Relaxed structures: Pnma GeS(100) on R-3m GeSb2Te4(0001)

2 cells of GeS(100) on 2 of GeSb2Te4(0001), with [001] along [1-210]; the film is strained by +2.4% and −3.4% in the plane and +0.4% along its normal. The learned potential PET-MAD placed the film on the substrate, for up to three pairs of terminations. DFT then relaxed up to 6 Å on each side of the interface, with the rest of the substrate held and the rest of the film rigid, and the same atoms of each slab alone.

The strained slab of Pnma GeS(100) alone (20 Ge and 20 S atoms), relaxed in r2SCAN+rVV10:
40
Lattice="4.2598 0 0 0 7.3783 0 0 0 38.4" pbc="T T F"
Ge 3.219 2.917 7.265
Ge 3.219 6.606 7.265
S 0.552 1.072 7.536
S 0.552 4.762 7.536
S 2.692 2.915 9.604
S 2.692 6.604 9.604
Ge 1.1 1.07 9.882
Ge 1.1 4.759 9.882
Ge 0.152 2.907 12.594
Ge 0.152 6.596 12.594
S 2.827 1.067 12.876
S 2.827 4.756 12.876
S 0.696 2.91 14.962
S 0.696 6.599 14.962
Ge 2.278 1.06 15.246
Ge 2.278 4.75 15.246
Ge 3.306 2.956 17.871
Ge 3.306 6.645 17.871
S 0.628 1.107 18.153
S 0.628 4.796 18.153
S 2.76 2.95 20.239
S 2.76 6.639 20.239
Ge 1.176 1.109 20.521
Ge 1.176 4.798 20.521
Ge 0.152 2.907 23.153
Ge 0.152 6.596 23.153
S 2.827 1.067 23.435
S 2.827 4.756 23.435
S 0.696 2.91 25.521
S 0.696 6.599 25.521
Ge 2.278 1.06 25.805
Ge 2.278 4.75 25.805
Ge 3.222 2.924 28.553
Ge 3.222 6.613 28.553
S 0.554 1.076 28.831
S 0.554 4.765 28.831
S 2.664 2.92 30.889
S 2.664 6.609 30.889
Ge 1.073 1.073 31.174
Ge 1.073 4.763 31.174
